Relaxed structures from a DFT study of the Σ67 (337)[1-10] symmetric tilt grain boundary in rock-salt HfN

They can include metastable forms and reference structures, such as a clean host or a free molecule. Learned potentials proposed many of the starting structures, and made any amorphous part.

One form of the boundary (44 Hf and 44 N atoms), relaxed in r2SCAN:
88
Lattice="3.1999 0 0 1.5999 13.0961 0 0 0 25.3939" pbc="T T T"
N 4 8.026 0.113
Hf 0.8 4.172 0.423
N 0.8 0.262 0.687
Hf 2.4 9.414 0.888
N 2.4 5.542 1.196
Hf 2.4 1.653 1.478
N 4 10.771 1.791
Hf 4 6.884 2.084
N 0.8 2.97 2.257
Hf 2.4 12.198 2.632
N 2.4 8.243 2.908
Hf 2.4 4.325 3.156
N 2.4 0.428 3.418
Hf 4 9.573 3.759
N 0.8 5.771 4.004
Hf 0.8 1.725 4.226
N 2.4 10.985 4.362
Hf 2.4 6.937 5.081
N 4 8.319 5.516
Hf 4 11.975 5.728
Hf 0.8 4.347 5.794
N 2.4 2.709 6.194
N 2.4 5.653 6.86
N 2.4 10.736 6.909
Hf 0.8 1.435 7.138
Hf 4 9.305 7.354
N 2.4 0.043 7.864
Hf 2.4 3.846 8.22
N 2.4 8.013 8.367
Hf 0.8 6.424 8.598
Hf 2.4 11.818 8.719
N 0.8 2.523 9.062
N 4 10.416 9.475
Hf 2.4 1.225 9.864
N 2.4 5.31 9.919
Hf 2.4 9.077 10.287
N 2.4 12.999 10.667
Hf 0.8 3.861 10.872
N 4 7.749 11.105
Hf 4 11.636 11.458
N 2.4 2.465 11.723
Hf 2.4 6.362 11.861
N 2.4 10.238 12.242
Hf 0.8 1.105 12.557
N 0.8 5.07 12.81
Hf 4 8.924 13.12
N 4 12.834 13.384
Hf 2.4 3.682 13.585
N 2.4 7.554 13.893
Hf 2.4 11.443 14.175
N 0.8 2.325 14.488
Hf 0.8 6.212 14.781
N 4 10.126 14.954
Hf 2.4 0.898 15.329
N 2.4 4.853 15.605
Hf 2.4 8.771 15.852
N 2.4 12.669 16.115
Hf 0.8 3.524 16.456
N 4 7.325 16.701
Hf 4 11.371 16.923
N 2.4 2.111 17.059
Hf 2.4 6.159 17.778
N 0.8 4.777 18.213
Hf 0.8 1.121 18.425
Hf 4 8.749 18.491
N 2.4 10.387 18.891
N 2.4 2.361 19.606
N 2.4 7.443 19.557
Hf 4 11.661 19.835
Hf 0.8 3.791 20.051
N 2.4 13.054 20.561
Hf 2.4 9.25 20.917
N 2.4 5.083 21.064
Hf 4 6.672 21.295
Hf 2.4 1.278 21.416
N 4 10.573 21.759
N 0.8 2.68 22.172
N 2.4 7.787 22.616
Hf 2.4 11.871 22.561
Hf 2.4 4.019 22.984
N 2.4 0.097 23.364
Hf 4 9.235 23.569
N 0.8 5.348 23.802
Hf 0.8 1.461 24.155
N 2.4 10.631 24.42
Hf 2.4 6.734 24.558
N 2.4 2.858 24.939
Hf 4 11.991 25.254

One form of the boundary (44 Hf and 44 N atoms), relaxed in r2SCAN:
88
Lattice="3.1999 0 0 1.5999 13.0961 0 0 0 25.6611" pbc="T T T"
Hf 2.4 7.995 0.087
N 2.4 4.061 0.438
Hf 2.4 0.167 0.733
N 4 9.37 0.916
Hf 0.8 5.43 1.207
N 0.8 1.504 1.629
Hf 2.4 10.733 1.771
N 2.4 6.779 2.045
Hf 2.4 2.885 2.41
N 4 12.129 2.619
Hf 4 8.162 2.869
N 0.8 4.27 3.128
Hf 0.8 0.347 3.584
N 2.4 9.467 3.675
Hf 2.4 5.541 4.088
N 2.4 1.73 4.312
Hf 4 10.859 4.402
N 4 6.944 4.66
Hf 0.8 2.68 5.734
N 2.4 4.223 5.722
Hf 2.4 8.233 5.716
N 2.4 11.875 5.814
N 2.4 1.612 7.119
Hf 4 10.667 7.095
Hf 2.4 5.335 7.456
Hf 0.8 0.156 7.717
N 2.4 9.321 7.779
N 0.8 4.087 8.306
Hf 4 7.936 8.514
N 4 12.007 8.807
Hf 2.4 2.715 9.026
N 2.4 6.637 9.443
Hf 2.4 10.569 9.657
N 0.8 1.35 9.822
Hf 0.8 5.304 10.215
N 4 9.216 10.507
Hf 2.4 0.025 10.684
N 2.4 3.897 10.996
Hf 2.4 7.845 11.324
N 2.4 11.774 11.586
Hf 0.8 2.553 11.838
N 0.8 6.474 12.133
Hf 4 10.409 12.468
N 2.4 1.177 12.651
Hf 2.4 5.101 12.917
N 2.4 9.035 13.268
Hf 2.4 12.929 13.564
N 0.8 3.726 13.746
Hf 4 7.666 14.037
N 4 11.593 14.46
Hf 2.4 2.363 14.602
N 2.4 6.317 14.876
Hf 2.4 10.211 15.241
N 0.8 0.967 15.449
Hf 0.8 4.934 15.7
N 4 8.826 15.959
Hf 4 12.749 16.415
N 2.4 3.629 16.505
Hf 2.4 7.555 16.919
N 2.4 11.367 17.143
Hf 0.8 2.238 17.232
N 0.8 6.152 17.491
Hf 2.4 4.863 18.547
N 2.4 1.221 18.645
N 2.4 8.873 18.553
Hf 4 10.416 18.565
Hf 0.8 2.429 19.925
N 2.4 11.484 19.95
Hf 2.4 7.762 20.287
Hf 4 12.94 20.547
N 2.4 3.776 20.609
N 4 9.009 21.136
Hf 0.8 5.16 21.345
N 0.8 1.089 21.638
Hf 2.4 10.381 21.856
N 2.4 6.459 22.273
Hf 2.4 2.527 22.488
N 4 11.747 22.653
Hf 4 7.792 23.045
N 0.8 3.88 23.337
Hf 2.4 13.071 23.515
N 2.4 9.199 23.826
Hf 2.4 5.251 24.155
N 2.4 1.322 24.417
Hf 4 10.543 24.669
N 4 6.622 24.964
Hf 0.8 2.687 25.299
N 2.4 11.919 25.482

One form of the boundary (44 Hf and 44 N atoms), relaxed in r2SCAN:
88
Lattice="3.1999 0 0 1.5999 13.0961 0 0 0 26.1028" pbc="T T T"
Hf 0.8 1.57 0.319
N 2.4 10.721 0.807
Hf 2.4 6.797 0.93
N 2.4 2.911 1.156
Hf 4 12.091 1.626
N 4 8.184 1.816
Hf 0.8 4.306 1.924
N 0.8 0.395 2.258
Hf 2.4 9.515 2.798
N 2.4 5.597 2.874
Hf 2.4 1.744 3.103
N 4 10.943 3.565
N 0.8 3.108 3.769
Hf 4 6.948 3.767
N 2.4 0.481 4.729
Hf 2.4 4.351 4.722
N 2.4 8.179 4.717
Hf 2.4 12.168 4.823
Hf 4 9.566 5.493
N 0.8 5.642 5.647
Hf 2.4 1.55 6.466
Hf 2.4 7.024 6.57
N 0.8 0.193 7.207
N 4 8.236 7.327
Hf 0.8 4.203 7.477
Hf 4 11.852 7.867
N 2.4 2.744 8.387
N 2.4 10.565 8.812
Hf 0.8 1.374 9.143
Hf 4 9.065 9.263
N 0.8 5.104 9.46
N 4 13.043 9.838
Hf 2.4 3.904 10.187
N 2.4 7.846 10.321
Hf 2.4 11.712 10.719
N 0.8 2.53 11.088
Hf 0.8 6.448 11.065
N 4 10.29 11.398
Hf 2.4 1.124 11.868
N 2.4 5.104 12.094
Hf 2.4 8.994 12.269
N 2.4 12.929 12.717
Hf 0.8 3.707 12.988
N 4 7.585 13.025
Hf 4 11.526 13.37
N 2.4 2.375 13.858
Hf 2.4 6.299 13.982
N 2.4 10.185 14.207
Hf 0.8 1.006 14.677
N 0.8 4.912 14.868
Hf 4 8.791 14.976
N 4 12.701 15.309
Hf 2.4 3.581 15.85
N 2.4 7.499 15.925
Hf 2.4 11.352 16.155
N 0.8 2.153 16.616
Hf 0.8 6.148 16.819
N 4 9.988 16.82
N 2.4 4.918 17.768
Hf 2.4 8.745 17.773
N 2.4 12.615 17.78
Hf 2.4 0.929 17.875
Hf 0.8 3.531 18.545
N 4 7.454 18.699
Hf 2.4 11.546 19.517
Hf 2.4 6.072 19.621
N 4 12.903 20.258
N 0.8 4.861 20.378
Hf 4 8.894 20.528
Hf 0.8 1.244 20.918
N 2.4 10.352 21.438
N 2.4 2.531 21.864
Hf 4 11.722 22.194
Hf 0.8 4.031 22.315
N 4 7.992 22.511
N 0.8 0.053 22.889
Hf 2.4 9.193 23.238
N 2.4 5.25 23.372
Hf 2.4 1.384 23.771
Hf 4 6.648 24.116
N 4 10.566 24.139
N 0.8 2.806 24.449
Hf 2.4 11.972 24.919
N 2.4 7.992 25.145
Hf 2.4 4.102 25.32
N 2.4 0.167 25.769
Hf 4 9.389 26.04
N 0.8 5.511 26.076

One form of the boundary (92 Hf and 92 N atoms), relaxed in r2SCAN:
184
Lattice="6.3998 0 0 -1.5999 13.0961 0 0 0 26.7227" pbc="T T T"
Hf 0.794 11.848 0.147
Hf 4.006 11.844 0.148
N 0.804 7.922 0.461
N 3.995 7.924 0.463
Hf 0.806 3.961 0.68
Hf 3.993 3.967 0.682
N 0.798 0.056 1.047
N 4.001 0.051 1.042
Hf -0.8 9.286 1.363
Hf 2.399 9.277 1.37
N 2.399 5.365 1.499
N 5.6 5.362 1.489
Hf 5.6 1.481 1.743
Hf 2.399 1.462 1.751
N 0.8 10.633 2.199
N 3.999 10.625 2.201
Hf 0.804 6.731 2.391
Hf 3.997 6.733 2.392
N 0.789 2.774 2.62
N 4.011 2.773 2.617
Hf -0.792 11.989 3.013
Hf 2.391 11.989 3.014
N -0.8 8.163 3.219
N 2.4 8.181 3.24
Hf 2.399 4.135 3.403
Hf 5.599 4.155 3.458
N 2.399 0.27 3.718
N 5.598 0.293 3.702
N 0.785 5.437 4.274
N 4.013 5.437 4.273
Hf 0.801 9.383 4.324
Hf 3.997 9.393 4.319
Hf 0.748 1.52 4.596
Hf 4.051 1.52 4.601
Hf 2.4 6.789 4.94
N -0.803 10.853 4.887
N 2.401 10.86 4.891
Hf -0.802 6.847 4.958
N 5.598 2.969 5.264
N 0.798 0.305 6.292
N 3.998 0.305 6.295
Hf 0.799 4.282 6.292
Hf 3.999 4.282 6.294
N 0.8 7.988 6.29
N 4 7.988 6.296
Hf 0.799 11.877 6.274
Hf 3.999 11.877 6.313
N 2.398 2.969 7.322
Hf -0.8 6.789 7.647
Hf 2.398 6.847 7.628
N -0.799 10.86 7.695
N 2.397 10.853 7.699
Hf 0.851 1.52 7.985
Hf 3.948 1.52 7.99
N 0.813 5.437 8.313
N 3.985 5.437 8.312
Hf 0.797 9.393 8.267
Hf 4.001 9.383 8.262
N 2.398 0.293 8.884
N 5.599 0.27 8.869
Hf 2.4 4.155 9.128
Hf 5.599 4.135 9.183
N -0.8 8.181 9.347
N 2.4 8.163 9.367
Hf -0.808 11.989 9.573
Hf 2.408 11.989 9.573
N 0.811 2.773 9.969
N 3.988 2.774 9.967
Hf 0.797 6.733 10.194
Hf 4.004 6.731 10.195
N 0.799 10.625 10.386
N 4 10.633 10.388
Hf 2.4 1.481 10.844
Hf 5.599 1.462 10.835
N 2.4 5.362 11.098
N 5.599 5.365 11.088
Hf -0.801 9.277 11.217
Hf 2.4 9.286 11.223
N 0.802 0.051 11.545
N 3.998 0.056 11.54
Hf 0.793 3.967 11.905
Hf 4.006 3.961 11.906
N 0.795 7.924 12.124
N 4.004 7.922 12.125
Hf 0.806 11.844 12.438
Hf 3.994 11.848 12.44
N 2.397 2.666 12.796
N 5.601 2.664 12.79
Hf -0.8 6.542 12.975
Hf 2.4 6.554 12.972
N -0.797 10.43 13.151
N 2.399 10.432 13.158
Hf 4.006 1.248 13.508
Hf 0.794 1.252 13.51
N 0.805 5.172 13.824
N 3.996 5.174 13.823
Hf 0.807 9.129 14.043
Hf 3.994 9.135 14.042
N 0.798 13.045 14.403
N 4.002 13.041 14.408
Hf 2.401 3.819 14.731
Hf 5.6 3.811 14.724
N -0.8 7.734 14.85
N 2.401 7.731 14.86
Hf -0.8 11.615 15.104
Hf 2.401 11.634 15.112
N 0.801 2.471 15.562
N 4 2.464 15.56
Hf 0.803 6.363 15.753
Hf 3.996 6.365 15.753
N 0.789 10.323 15.978
N 4.011 10.322 15.981
Hf 2.408 1.107 16.375
Hf 5.592 1.107 16.374
N 2.4 4.915 16.601
N 5.6 4.933 16.58
Hf -0.8 8.942 16.819
Hf 2.4 8.961 16.765
N -0.798 12.803 17.064
N 2.4 12.826 17.079
N 0.787 7.659 17.634
N 4.014 7.659 17.635
Hf 0.803 3.703 17.681
Hf 3.998 3.713 17.686
Hf 0.749 11.576 17.962
Hf 4.052 11.576 17.957
N 5.603 2.243 18.248
N 2.398 2.236 18.252
Hf 5.602 6.249 18.319
Hf 2.4 6.307 18.301
N -0.798 10.127 18.625
Hf 4.001 1.219 19.635
Hf 0.801 1.219 19.674
N 0.8 5.108 19.658
N 4 5.108 19.651
Hf 0.801 8.814 19.655
Hf 4.001 8.814 19.654
N 0.801 12.791 19.656
N 4.001 12.791 19.653
N 2.402 10.127 20.683
Hf 2.402 6.249 20.99
Hf 5.6 6.307 21.008
N 2.403 2.243 21.061
N 5.598 2.236 21.057
Hf 3.949 11.576 21.346
Hf 0.852 11.576 21.351
Hf 0.799 3.713 21.623
Hf 4.003 3.703 21.628
N 0.815 7.659 21.674
N 3.987 7.659 21.675
N -0.799 12.826 22.23
N 2.402 12.803 22.245
Hf 2.4 8.942 22.49
Hf -0.799 8.961 22.544
N 2.4 4.933 22.729
N 5.6 4.915 22.708
Hf 2.392 1.107 22.935
Hf 5.608 1.107 22.934
N 0.811 10.322 23.328
N 3.989 10.323 23.331
Hf 0.796 6.365 23.556
Hf 4.003 6.363 23.556
N 0.8 2.464 23.749
N 4.001 2.471 23.747
Hf -0.799 11.634 24.197
Hf 2.4 11.615 24.205
N -0.799 7.731 24.449
N 2.4 7.734 24.459
Hf 2.4 3.811 24.585
Hf 5.601 3.819 24.578
N 0.802 13.041 24.901
N 3.998 13.045 24.906
Hf 0.794 9.135 25.267
Hf 4.007 9.129 25.266
N 0.796 5.174 25.486
N 4.004 5.172 25.485
Hf 0.806 1.248 25.801
Hf 3.994 1.252 25.799
N -0.801 10.432 26.151
N 2.403 10.43 26.158
Hf 2.4 6.542 26.334
Hf -0.8 6.554 26.337
N 2.401 2.664 26.519
N 5.597 2.666 26.513

One form of the boundary (44 Hf and 44 N atoms), relaxed in r2SCAN:
88
Lattice="3.1999 0 0 1.5999 13.0961 0 0 0 26.0006" pbc="T T T"
Hf 2.4 1.078 0.133
N 4 10.241 0.5
Hf 0.8 6.35 0.785
N 0.8 2.445 0.952
Hf 2.4 11.619 1.263
N 2.4 7.706 1.65
Hf 2.4 3.781 1.827
N 4 12.979 2.076
Hf 4 9.091 2.431
N 0.8 5.197 2.687
Hf 0.8 1.235 2.928
N 2.4 10.414 3.263
N 2.4 2.587 3.683
Hf 2.4 6.527 3.673
Hf 4 11.786 4.098
N 4 7.964 4.382
Hf 0.8 3.956 4.512
N 2.4 13.085 4.897
N 2.4 5.217 5.283
Hf 2.4 9.161 5.477
Hf 2.4 1.329 5.586
N 4 10.634 5.878
Hf 2.4 11.92 7.052
Hf 2.4 4.367 7.182
N 2.4 8.311 7.393
N 0.8 3.167 8.236
Hf 4 7.138 8.175
N 4 11.056 8.509
Hf 2.4 1.729 8.662
N 2.4 5.703 9.039
Hf 2.4 9.666 9.217
N 0.8 0.474 9.629
Hf 0.8 4.391 9.934
N 4 8.255 10.03
Hf 4 12.211 10.337
N 2.4 3.01 10.735
Hf 2.4 6.929 10.947
N 2.4 10.843 11.173
Hf 0.8 1.678 11.583
N 0.8 5.59 11.883
Hf 4 9.443 12.001
N 2.4 0.278 12.317
Hf 2.4 4.204 12.699
N 2.4 8.104 12.915
Hf 2.4 12.018 13.134
N 0.8 2.855 13.501
Hf 4 6.746 13.786
N 4 10.651 13.952
Hf 2.4 1.477 14.263
N 2.4 5.39 14.65
Hf 2.4 9.315 14.828
N 0.8 0.117 15.077
Hf 0.8 4.005 15.432
N 4 7.9 15.687
Hf 4 11.861 15.928
N 2.4 2.682 16.264
Hf 2.4 6.569 16.673
N 2.4 10.509 16.683
Hf 0.8 1.31 17.098
N 0.8 5.132 17.383
Hf 4 9.141 17.512
N 2.4 0.011 17.897
N 2.4 7.879 18.283
Hf 2.4 3.935 18.477
Hf 2.4 11.767 18.586
N 0.8 2.462 18.878
Hf 2.4 1.177 20.053
Hf 2.4 8.729 20.183
N 2.4 4.785 20.394
Hf 0.8 5.958 21.175
N 4 9.929 21.236
N 0.8 2.04 21.509
Hf 2.4 11.367 21.662
N 2.4 7.393 22.04
Hf 2.4 3.43 22.217
N 4 12.622 22.63
Hf 4 8.705 22.934
N 0.8 4.841 23.03
Hf 0.8 0.885 23.337
N 2.4 10.087 23.735
Hf 2.4 6.168 23.947
N 2.4 2.253 24.173
Hf 4 11.418 24.583
N 4 7.506 24.884
Hf 0.8 3.653 25.001
N 2.4 12.818 25.317
Hf 2.4 8.892 25.699
N 2.4 4.993 25.915

The cleaved cell (44 Hf and 44 N atoms, net moment 0.9 μB), relaxed in r2SCAN with forces of up to 0.12 eV/Å left:
88
Lattice="3.1999 0 0 1.5999 13.0961 0 0 0 39.1028" pbc="T T F"
Hf 2.4 1.519 7.035
N 0.8 0.156 7.726
Hf 0.8 4.038 8.007
N 4 7.873 8.418
Hf 4 12.017 8.665
N 2.4 2.735 8.843
Hf 2.4 6.724 8.898
N 2.4 10.621 9.342
Hf 0.8 1.428 9.668
N 0.8 5.237 9.902
Hf 4 9.214 9.962
N 2.4 0.003 10.474
Hf 2.4 3.895 10.723
N 2.4 7.79 10.915
Hf 2.4 11.744 11.364
N 0.8 2.575 11.65
Hf 0.8 6.42 11.788
N 4 10.291 12.003
Hf 2.4 1.157 12.428
N 2.4 5.067 12.663
Hf 2.4 8.989 12.869
N 2.4 12.979 13.318
Hf 0.8 3.745 13.589
N 4 7.601 13.655
Hf 4 11.542 13.945
N 2.4 2.372 14.431
Hf 2.4 6.269 14.592
N 2.4 10.185 14.789
Hf 0.8 1.023 15.289
N 0.8 4.918 15.498
Hf 4 8.781 15.574
N 4 12.709 15.888
Hf 2.4 3.578 16.439
N 2.4 7.498 16.531
Hf 2.4 11.362 16.746
N 0.8 2.158 17.23
Hf 0.8 6.154 17.425
N 4 9.992 17.392
N 2.4 4.915 18.37
Hf 2.4 8.76 18.381
N 2.4 12.614 18.367
Hf 2.4 0.93 18.495
Hf 0.8 3.536 19.158
N 4 7.455 19.288
Hf 2.4 11.556 20.119
Hf 2.4 6.087 20.231
N 4 12.923 20.827
N 0.8 4.868 20.99
Hf 4 8.886 21.112
Hf 0.8 1.234 21.541
N 2.4 10.345 22.024
N 2.4 2.533 22.481
Hf 4 11.734 22.778
Hf 0.8 4.026 22.915
N 4 7.967 23.106
N 0.8 0.066 23.486
Hf 2.4 9.181 23.808
N 2.4 5.218 23.995
Hf 2.4 1.381 24.393
Hf 4 6.616 24.713
N 4 10.563 24.707
N 0.8 2.767 25.11
Hf 2.4 11.976 25.478
N 2.4 7.964 25.716
Hf 2.4 4.064 25.986
N 2.4 0.174 26.377
Hf 4 9.363 26.595
N 0.8 5.498 26.704
Hf 0.8 1.569 27.106
N 2.4 10.748 27.365
Hf 2.4 6.774 27.627
N 2.4 2.857 27.984
Hf 4 12.048 28.276
N 4 8.134 28.476
Hf 0.8 4.267 28.654
N 0.8 0.352 29.103
Hf 2.4 9.534 29.279
N 2.4 5.604 29.607
Hf 2.4 1.734 30.023
N 4 10.891 30.165
Hf 4 7.035 30.527
N 0.8 3.103 30.607
N 2.4 8.384 31.237
Hf 2.4 12.378 31.158
Hf 2.4 4.556 31.453
N 2.4 0.435 31.606
Hf 4 9.704 31.922
N 0.8 5.639 32.067

The cleaved cell (44 Hf and 44 N atoms, net moment 1.5 μB), relaxed in r2SCAN with forces of up to 0.13 eV/Å left:
88
Lattice="3.1999 0 0 1.5999 13.0961 0 0 0 39.1028" pbc="T T F"
Hf 2.4 1.523 6.229
N 0.8 0.14 6.913
Hf 0.8 4.092 7.298
Hf 4 11.973 7.854
N 2.4 2.745 8.036
N 2.4 10.517 8.461
Hf 0.8 1.408 8.846
N 0.8 5.08 9.152
Hf 4 9.243 9.378
N 4 13.085 9.662
Hf 2.4 3.862 9.931
N 2.4 7.837 10.095
Hf 2.4 11.722 10.506
Hf 0.8 6.432 10.794
N 0.8 2.515 10.853
N 4 10.27 11.191
Hf 2.4 1.115 11.604
N 2.4 5.079 11.824
Hf 2.4 8.945 12.095
N 2.4 12.946 12.488
Hf 0.8 3.712 12.752
N 4 7.545 12.8
Hf 4 11.503 13.106
N 2.4 2.346 13.593
Hf 2.4 6.26 13.74
N 2.4 10.174 13.989
Hf 0.8 1.01 14.478
N 0.8 4.906 14.642
Hf 4 8.765 14.75
N 4 12.674 15.039
Hf 2.4 3.565 15.589
N 2.4 7.474 15.689
Hf 2.4 11.335 15.922
N 0.8 2.144 16.402
Hf 0.8 6.128 16.589
N 4 9.972 16.574
N 2.4 4.893 17.538
Hf 2.4 8.733 17.547
N 2.4 12.604 17.536
Hf 2.4 0.919 17.675
Hf 0.8 3.514 18.304
N 4 7.43 18.458
Hf 2.4 11.54 19.28
Hf 2.4 6.066 19.393
N 4 12.915 20.013
N 0.8 4.852 20.161
Hf 4 8.883 20.282
Hf 0.8 1.249 20.675
N 2.4 10.345 21.187
N 2.4 2.516 21.654
Hf 4 11.724 21.952
Hf 0.8 4.021 22.086
N 4 7.96 22.27
N 0.8 0.054 22.662
Hf 2.4 9.18 22.973
N 2.4 5.212 23.16
Hf 2.4 1.378 23.566
Hf 4 6.617 23.866
N 4 10.568 23.864
N 0.8 2.766 24.266
Hf 2.4 11.956 24.679
N 2.4 7.958 24.884
Hf 2.4 4.051 25.142
N 2.4 0.186 25.528
Hf 4 9.381 25.742
N 0.8 5.49 25.854
Hf 0.8 1.572 26.28
N 2.4 10.731 26.598
Hf 2.4 6.772 26.795
N 2.4 2.862 27.156
Hf 4 12.095 27.434
N 4 8.203 27.586
Hf 0.8 4.267 27.812
N 0.8 0.348 28.282
Hf 2.4 9.531 28.509
N 2.4 5.587 28.752
Hf 2.4 1.736 29.215
N 4 10.903 29.313
Hf 4 7.027 29.485
N 0.8 3.159 29.837
Hf 2.4 12.346 30.342
N 2.4 8.331 30.436
Hf 2.4 4.521 30.544
N 2.4 0.425 30.778
Hf 4 9.667 31.314
N 0.8 5.75 31.47
Hf 2.4 7.219 32.26
N 4 8.349 32.874
